Relaxed structures from a DFT study of Te on Si's site at the 30° Shockley partial in Si (Fd-3m)

They can include metastable forms and reference structures, such as a clean host or a free molecule. Learned potentials proposed many of the starting structures, and made any amorphous part.

The defect in the dipole's cell (Si575Te, charge +1), relaxed in r2SCAN:
576
Lattice="20.5541 -18.8822 0.9265 19.5229 18.8822 -0.7957 0 0 15.3992" pbc="T T T"
Si 11.988 9.022 -0.324
Si 27.571 9.821 -0.256
Si 16.5 5.887 -0.154
Si 25.391 6.666 -0.164
Si 25.365 9.017 -0.18
Si 14.227 9.807 -0.21
Si 14.249 12.178 -0.198
Si 16.554 3.53 -0.085
Si 23.242 3.526 -0.06
Si 23.18 5.88 -0.12
Si 18.726 6.666 -0.124
Si 18.704 9.024 -0.143
Si 20.928 9.806 -0.137
Si 20.934 12.164 -0.111
Si 23.153 12.949 -0.135
Si 16.49 12.954 -0.124
Si 23.187 15.306 -0.069
Si 21.031 2.74 -0.041
Si 16.541 15.316 -0.044
Si 18.784 16.107 -0.025
Si 12.379 -0.409 0.142
Si 18.928 -0.396 0.085
Si 14.553 0.389 0.07
Si 21.137 0.386 0.07
Te 32.002 -0.541 0.2
Si 12.422 -2.776 0.267
Si 25.782 -2.747 0.257
Si 28.052 -6.71 0.396
Si 10.287 -6.03 0.439
Si 10.282 -3.722 0.437
Si 30.254 -3.572 0.422
Si 30.279 -5.93 0.497
Si 8.048 -6.727 0.558
Si 32.538 -2.969 0.691
Si 5.87 -2.772 0.668
Si 5.943 -0.391 0.844
Si 3.775 0.408 0.938
Si 39.501 -0.407 1.084
Si 37.297 0.402 1.146
Si 4.058 2.761 1.163
Si 6.327 3.526 1.242
Si 6.373 5.889 1.319
Si 33.144 3.63 1.476
Si 33.147 5.965 1.485
Si 8.623 6.64 1.518
Si 28.715 6.705 1.623
Si 28.694 9.048 1.639
Si 10.873 9.827 1.577
Si 9.182 -0.621 1.715
Si 10.95 2.693 1.679
Si 30.97 2.823 1.715
Si 13.136 5.876 1.677
Si 26.518 5.887 1.748
Si 15.354 9.029 1.726
Si 13.175 3.514 1.761
Si 26.574 3.532 1.806
Si 19.846 5.88 1.81
Si 15.366 6.666 1.754
Si 22.064 6.662 1.803
Si 22.038 9.016 1.785
Si 17.585 9.809 1.776
Si 24.254 9.798 1.751
Si 24.252 12.148 1.772
Si 17.599 12.17 1.802
Si 19.828 12.954 1.82
Si 24.516 0.385 1.949
Si 17.686 2.744 1.863
Si 24.372 2.74 1.863
Si 19.905 3.525 1.871
Si 19.875 15.313 1.892
Si 22.102 16.106 1.876
Si 15.602 -0.398 2.042
Si 22.301 -0.399 1.982
Si 29.055 -0.333 2.031
Si 11.244 0.368 2.038
Si 17.81 0.391 2.005
Si 17.946 -16.11 2.105
Si 20.176 -15.319 2.081
Si 20.188 -3.531 2.114
Si 15.729 -2.752 2.129
Si 22.408 -2.753 2.119
Si 20.235 -12.959 2.156
Si 22.466 -12.179 2.169
Si 15.832 -12.142 2.209
Si 15.827 -9.795 2.234
Si 22.488 -9.816 2.199
Si 18.044 -9.018 2.195
Si 24.721 -9.04 2.244
Si 18.021 -6.665 2.181
Si 24.715 -6.674 2.224
Si 13.572 -5.902 2.245
Si 20.24 -5.886 2.171
Si 13.528 -3.549 2.193
Si 26.931 -3.517 2.22
Si 26.949 -5.888 2.3
Si 9.166 -2.88 2.327
Si 29.164 -2.696 2.303
Si 29.195 -9.862 2.401
Si 11.39 -9.061 2.354
Si 11.375 -6.723 2.374
Si 31.434 -6.675 2.461
Si 6.94 -5.955 2.498
Si 6.957 -3.616 2.543
Si 31.225 0.619 2.545
Si 33.67 -5.874 2.625
Si 33.718 -3.482 2.711
Si 7.25 0.366 2.692
Si 35.968 -2.722 2.788
Si 2.701 -0.408 2.855
Si 0.507 0.4 2.907
Si 36.009 -0.343 2.975
Si 7.475 2.705 3.15
Si 33.797 0.558 3.22
Si 34.195 2.856 3.405
Si 32.034 6.723 3.435
Si 9.747 3.43 3.535
Si 9.752 5.82 3.476
Si 11.991 9.023 3.528
Si 29.82 3.692 3.581
Si 29.801 6.008 3.559
Si 11.988 6.643 3.576
Si 14.223 9.825 3.63
Si 27.584 9.811 3.586
Si 14.235 12.202 3.641
Si 14.321 2.735 3.727
Si 27.676 2.76 3.739
Si 16.496 5.882 3.694
Si 23.189 5.88 3.725
Si 18.723 6.664 3.725
Si 25.401 6.67 3.677
Si 18.705 9.023 3.703
Si 25.371 9.022 3.665
Si 20.929 9.806 3.71
Si 20.941 12.165 3.733
Si 23.163 12.95 3.71
Si 16.477 12.975 3.714
Si 21.037 2.741 3.803
Si 16.548 3.524 3.766
Si 23.248 3.524 3.781
Si 16.521 15.341 3.785
Si 23.21 15.309 3.772
Si 18.764 16.117 3.82
Si 18.968 -0.394 3.919
Si 25.58 -0.4 3.914
Si 14.443 0.386 3.949
Si 21.176 0.388 3.9
Si 27.769 0.394 3.867
Si 21.267 -16.115 3.997
Si 23.51 -15.323 4.019
Si 19.064 -2.748 4.028
Si 12.228 -0.427 4.047
Si 16.888 -15.283 4.061
Si 23.573 -12.963 4.097
Si 16.921 -12.933 4.121
Si 19.14 -12.158 4.09
Si 19.15 -9.803 4.119
Si 21.374 -9.027 4.121
Si 21.356 -6.67 4.105
Si 16.906 -5.888 4.107
Si 23.582 -5.895 4.132
Si 16.853 -3.535 4.053
Si 23.538 -3.538 4.066
Si 12.415 -2.772 4.123
Si 25.763 -2.749 4.106
Si 25.815 -12.19 4.16
Si 25.843 -9.822 4.182
Si 14.716 -9.023 4.17
Si 14.695 -6.674 4.159
Si 12.51 -9.828 4.251
Si 28.083 -9.044 4.298
Si 28.092 -6.663 4.252
Si 10.243 -5.91 4.293
Si 10.223 -3.55 4.298
Si 30.344 -3.452 4.293
Si 8.045 -6.724 4.405
Si 30.329 -5.843 4.352
Si 5.913 -2.792 4.508
Si 6.126 -0.431 4.629
Si 32.615 -2.702 4.655
Si 3.917 0.391 4.734
Si 39.41 -0.393 4.915
Si 37.186 0.411 4.95
Si 30.918 0.628 4.989
Si 4.08 2.754 4.999
Si 6.343 3.518 5.073
Si 32.971 -0.393 5.157
Si 6.384 5.886 5.158
Si 33.116 3.682 5.321
Si 33.131 6.003 5.363
Si 8.63 6.642 5.361
Si 10.874 9.837 5.425
Si 10.923 2.679 5.544
Si 30.928 2.908 5.462
Si 13.129 5.865 5.529
Si 28.702 6.725 5.514
Si 28.689 9.062 5.508
Si 13.161 3.498 5.615
Si 26.506 5.899 5.604
Si 15.361 6.662 5.599
Si 22.067 6.661 5.647
Si 15.352 9.028 5.565
Si 22.039 9.015 5.631
Si 17.585 9.81 5.618
Si 24.254 9.795 5.599
Si 24.248 12.145 5.624
Si 17.6 12.174 5.634
Si 17.691 2.743 5.707
Si 24.356 2.744 5.718
Si 19.908 3.525 5.716
Si 26.553 3.546 5.655
Si 19.849 5.88 5.655
Si 19.832 12.955 5.66
Si 19.883 15.315 5.723
Si 22.112 16.108 5.71
Si 15.637 -0.399 5.847
Si 28.949 -0.359 5.792
Si 17.837 0.391 5.824
Si 24.471 0.389 5.831
Si 20.173 -15.321 5.936
Si 22.268 -0.399 5.854
Si 17.942 -16.114 5.963
Si 20.232 -12.96 6.007
Si 22.462 -12.176 6.021
Si 22.487 -9.815 6.049
Si 18.043 -9.015 6.049
Si 18.018 -6.664 6.037
Si 20.236 -5.886 6.024
Si 13.534 -3.551 6.042
Si 20.183 -3.531 5.966
Si 15.734 -2.752 5.97
Si 22.402 -2.753 5.972
Si 11.091 0.348 5.988
Si 15.828 -12.136 6.063
Si 15.826 -9.79 6.089
Si 24.72 -9.037 6.096
Si 24.715 -6.673 6.072
Si 13.576 -5.903 6.088
Si 26.948 -5.885 6.148
Si 26.919 -3.518 6.069
Si 29.151 -2.697 6.147
Si 29.201 -9.857 6.248
Si 11.388 -9.058 6.18
Si 11.377 -6.723 6.174
Si 31.445 -6.663 6.312
Si 9.141 -2.871 6.304
Si 6.935 -5.959 6.352
Si 6.94 -3.622 6.421
Si 33.688 -5.896 6.499
Si 33.729 -3.527 6.577
Si 2.751 -0.402 6.632
Si 7.088 0.394 6.642
Si 35.988 -2.756 6.661
Si 0.548 0.401 6.684
Si 36.163 -0.393 6.926
Si 9.139 -0.619 6.957
Si 7.446 2.722 7.018
Si 33.972 0.435 7.09
Si 34.161 2.799 7.195
Si 9.745 5.826 7.328
Si 32.018 6.756 7.301
Si 9.731 3.439 7.39
Si 29.835 3.597 7.432
Si 29.818 5.946 7.417
Si 11.984 6.643 7.424
Si 11.993 9.021 7.373
Si 27.568 9.826 7.44
Si 16.504 5.885 7.538
Si 25.387 6.671 7.532
Si 18.706 9.025 7.548
Si 25.363 9.021 7.518
Si 14.233 9.802 7.482
Si 14.26 12.17 7.492
Si 14.335 2.734 7.573
Si 27.658 2.774 7.585
Si 16.557 3.528 7.611
Si 23.236 3.528 7.636
Si 23.178 5.882 7.578
Si 18.729 6.666 7.571
Si 20.93 9.805 7.559
Si 20.935 12.164 7.58
Si 23.155 12.948 7.56
Si 16.499 12.95 7.566
Si 16.56 15.31 7.635
Si 23.187 15.306 7.623
Si 27.812 0.423 7.695
Si 21.027 2.741 7.657
Si 18.801 16.105 7.668
Si 21.285 -16.117 7.837
Si 12.38 -0.41 7.842
Si 18.927 -0.394 7.781
Si 25.615 -0.396 7.758
Si 14.556 0.388 7.769
Si 21.135 0.387 7.762
Si 16.861 -15.306 7.908
Si 23.525 -15.327 7.857
Si 23.58 -12.966 7.939
Si 19.133 -12.169 7.941
Si 16.845 -3.531 7.906
Si 23.535 -3.536 7.916
Si 19.055 -2.748 7.88
Si 16.911 -12.949 7.972
Si 25.822 -12.197 8.004
Si 19.148 -9.811 7.968
Si 25.844 -9.827 8.029
Si 14.708 -9.02 8.023
Si 21.372 -9.031 7.971
Si 14.684 -6.671 8.013
Si 21.357 -6.672 7.955
Si 16.896 -5.884 7.96
Si 23.583 -5.894 7.981
Si 12.422 -2.776 7.967
Si 25.76 -2.748 7.956
Si 12.488 -9.788 8.112
Si 28.083 -9.047 8.146
Si 28.087 -6.666 8.1
Si 10.287 -6.03 8.138
Si 10.281 -3.722 8.136
Si 30.327 -3.453 8.143
Si 30.322 -5.844 8.199
Si 8.046 -6.724 8.255
Si 5.871 -2.774 8.364
Si 32.597 -2.718 8.5
Si 5.94 -0.393 8.533
Si 3.772 0.409 8.621
Si 39.571 -0.411 8.751
Si 37.394 0.399 8.794
Si 32.803 -0.374 8.949
Si 4.06 2.761 8.859
Si 6.329 3.526 8.938
Si 6.375 5.89 9.016
Si 33.114 3.631 9.151
Si 33.132 5.967 9.192
Si 8.625 6.641 9.215
Si 28.694 6.738 9.338
Si 28.684 9.072 9.348
Si 10.875 9.828 9.27
Si 9.177 -0.621 9.414
Si 10.949 2.691 9.377
Si 30.907 2.897 9.373
Si 13.137 5.872 9.374
Si 15.371 6.655 9.448
Si 15.362 9.013 9.415
Si 13.175 3.51 9.459
Si 26.549 3.549 9.512
Si 19.846 5.882 9.509
Si 26.503 5.903 9.453
Si 22.065 6.662 9.504
Si 22.038 9.017 9.485
Si 17.59 9.802 9.472
Si 24.254 9.799 9.452
Si 24.25 12.149 9.472
Si 17.608 12.162 9.493
Si 19.836 12.948 9.517
Si 17.687 2.745 9.563
Si 24.353 2.746 9.567
Si 19.906 3.526 9.572
Si 19.886 15.306 9.587
Si 22.11 16.104 9.574
Si 15.606 -0.397 9.743
Si 22.272 -0.399 9.69
Si 28.829 -0.375 9.673
Si 11.241 0.366 9.737
Si 17.816 0.393 9.707
Si 24.473 0.391 9.664
Si 17.972 -16.114 9.796
Si 20.192 -15.316 9.776
Si 20.181 -3.533 9.814
Si 22.398 -2.753 9.82
Si 15.73 -2.75 9.83
Si 20.242 -12.959 9.853
Si 22.471 -12.178 9.867
Si 15.823 -12.147 9.912
Si 15.823 -9.798 9.936
Si 22.488 -9.818 9.898
Si 18.04 -9.021 9.896
Si 24.72 -9.042 9.943
Si 18.017 -6.668 9.882
Si 24.71 -6.679 9.922
Si 13.571 -5.897 9.947
Si 20.235 -5.888 9.871
Si 13.529 -3.545 9.894
Si 26.904 -3.529 9.92
Si 30.891 0.632 9.94
Si 26.941 -5.893 9.998
Si 9.164 -2.88 10.027
Si 29.128 -2.705 9.999
Si 29.199 -9.86 10.097
Si 11.383 -9.047 10.065
Si 11.372 -6.712 10.079
Si 31.45 -6.672 10.152
Si 6.939 -5.957 10.2
Si 6.955 -3.617 10.243
Si 33.699 -5.92 10.331
Si 33.749 -3.555 10.394
Si 7.24 0.364 10.39
Si 36.012 -2.779 10.489
Si 2.723 -0.409 10.549
Si 0.538 0.399 10.597
Si 36.308 -0.426 10.694
Si 34.161 0.402 10.709
Si 7.472 2.702 10.848
Si 34.207 2.771 11.009
Si 32.029 6.724 11.139
Si 9.744 3.425 11.233
Si 9.75 5.815 11.173
Si 11.991 9.012 11.22
Si 29.799 3.716 11.274
Si 29.791 6.026 11.263
Si 11.987 6.635 11.271
Si 14.234 9.784 11.326
Si 27.581 9.814 11.301
Si 14.26 12.144 11.329
Si 14.321 2.735 11.427
Si 27.661 2.767 11.434
Si 16.497 5.882 11.396
Si 23.187 5.882 11.431
Si 18.723 6.664 11.426
Si 25.397 6.674 11.388
Si 18.705 9.023 11.405
Si 25.368 9.026 11.371
Si 20.929 9.805 11.412
Si 20.941 12.164 11.436
Si 16.493 12.939 11.418
Si 23.163 12.95 11.413
Si 21.036 2.743 11.51
Si 16.548 3.524 11.467
Si 23.246 3.527 11.493
Si 16.549 15.299 11.487
Si 23.209 15.309 11.476
Si 18.785 16.101 11.523
Si 18.967 -0.393 11.629
Si 25.537 -0.4 11.629
Si 14.443 0.386 11.649
Si 21.175 0.389 11.617
Si 27.711 0.399 11.577
Si 21.278 -16.116 11.694
Si 16.888 -15.31 11.742
Si 23.517 -15.323 11.718
Si 19.063 -2.747 11.731
Si 12.227 -0.426 11.747
Si 16.921 -12.953 11.815
Si 23.576 -12.964 11.795
Si 19.139 -12.169 11.786
Si 19.147 -9.811 11.817
Si 21.37 -9.033 11.819
Si 21.351 -6.675 11.804
Si 16.906 -5.888 11.808
Si 23.576 -5.9 11.83
Si 16.853 -3.535 11.755
Si 23.526 -3.542 11.766
Si 12.414 -2.77 11.824
Si 25.745 -2.75 11.806
Si 25.818 -12.191 11.859
Si 25.843 -9.824 11.881
Si 14.714 -9.022 11.87
Si 14.694 -6.673 11.86
Si 28.092 -6.668 11.945
Si 12.509 -9.826 11.955
Si 28.083 -9.048 11.994
Si 10.24 -5.904 11.998
Si 30.332 -5.852 12.038
Si 10.22 -3.545 12.001
Si 30.347 -3.462 11.974
Si 8.042 -6.721 12.113
Si 5.912 -2.793 12.211
Si 32.637 -2.741 12.303
Si 6.122 -0.431 12.335
Si 3.911 0.389 12.446
Si 30.963 0.6 12.379
Si 33.046 -0.398 12.563
Si 39.502 -0.412 12.635
Si 37.313 0.393 12.682
Si 4.077 2.752 12.703
Si 6.341 3.514 12.774
Si 6.38 5.881 12.858
Si 33.14 3.607 12.966
Si 33.144 5.949 13.034
Si 30.947 2.842 13.093
Si 8.627 6.634 13.06
Si 10.871 9.818 13.117
Si 10.921 2.679 13.243
Si 13.127 5.865 13.23
Si 28.711 6.709 13.234
Si 28.693 9.051 13.219
Si 13.159 3.498 13.315
Si 26.511 5.893 13.31
Si 15.361 6.657 13.305
Si 15.353 9.021 13.275
Si 22.037 9.016 13.335
Si 17.585 9.804 13.326
Si 24.252 9.797 13.304
Si 24.246 12.146 13.329
Si 17.603 12.166 13.349
Si 29.031 -0.364 13.41
Si 17.69 2.745 13.411
Si 24.366 2.741 13.427
Si 19.907 3.526 13.421
Si 26.566 3.539 13.367
Si 19.847 5.882 13.359
Si 22.065 6.662 13.352
Si 19.833 12.951 13.367
Si 19.884 15.31 13.437
Si 22.112 16.107 13.418
Si 15.636 -0.398 13.549
Si 17.834 0.393 13.53
Si 20.182 -15.32 13.633
Si 22.281 -0.399 13.573
Si 24.49 0.387 13.566
Si 17.956 -16.118 13.652
Si 20.236 -12.961 13.705
Si 22.465 -12.177 13.72
Si 22.486 -9.816 13.747
Si 18.041 -9.022 13.747
Si 18.018 -6.668 13.736
Si 20.236 -5.888 13.724
Si 13.534 -3.551 13.742
Si 20.184 -3.532 13.668
Si 15.733 -2.752 13.671
Si 22.403 -2.753 13.677
Si 11.09 0.349 13.688
Si 15.829 -12.151 13.753
Si 15.825 -9.801 13.784
Si 24.719 -9.04 13.793
Si 24.712 -6.676 13.768
Si 13.576 -5.903 13.788
Si 26.945 -5.892 13.84
Si 26.917 -3.521 13.756
Si 29.153 -2.714 13.824
Si 29.195 -9.868 13.945
Si 11.388 -9.06 13.882
Si 11.377 -6.724 13.875
Si 31.435 -6.687 14.001
Si 9.14 -2.869 14.006
Si 6.932 -5.957 14.058
Si 6.939 -3.62 14.125
Si 33.697 -5.965 14.168
Si 33.748 -3.617 14.199
Si 35.995 -2.803 14.349
Si 7.086 0.394 14.347
Si 2.752 -0.405 14.359
Si 0.548 0.395 14.429
Si 34.091 0.445 14.492
Si 36.227 -0.449 14.603
Si 9.139 -0.618 14.66
Si 7.445 2.722 14.72
Si 34.163 2.791 14.888
Si 9.743 5.825 15.029
Si 32.037 6.722 14.979
Si 9.73 3.438 15.091
Si 29.896 3.501 15.129
Si 29.853 5.876 15.111
Si 11.983 6.643 15.125
Si 14.333 2.735 15.273
Si 27.696 2.746 15.282
Si 27.966 0.407 15.405
Si 21.276 -16.119 15.543
Si 25.718 -0.393 15.463
Si 16.866 -15.315 15.597
Si 23.518 -15.332 15.561
Si 23.572 -12.973 15.641
Si 19.133 -12.172 15.638
Si 16.845 -3.533 15.605
Si 23.55 -3.531 15.616
Si 19.055 -2.749 15.581
Si 16.91 -12.954 15.666
Si 25.814 -12.21 15.704
Si 19.148 -9.812 15.667
Si 25.831 -9.845 15.729
Si 14.71 -9.027 15.719
Si 21.373 -9.03 15.67
Si 14.684 -6.677 15.71
Si 21.362 -6.671 15.654
Si 16.896 -5.887 15.659
Si 23.59 -5.891 15.681
Si 12.495 -9.814 15.8
Si 28.065 -9.078 15.844
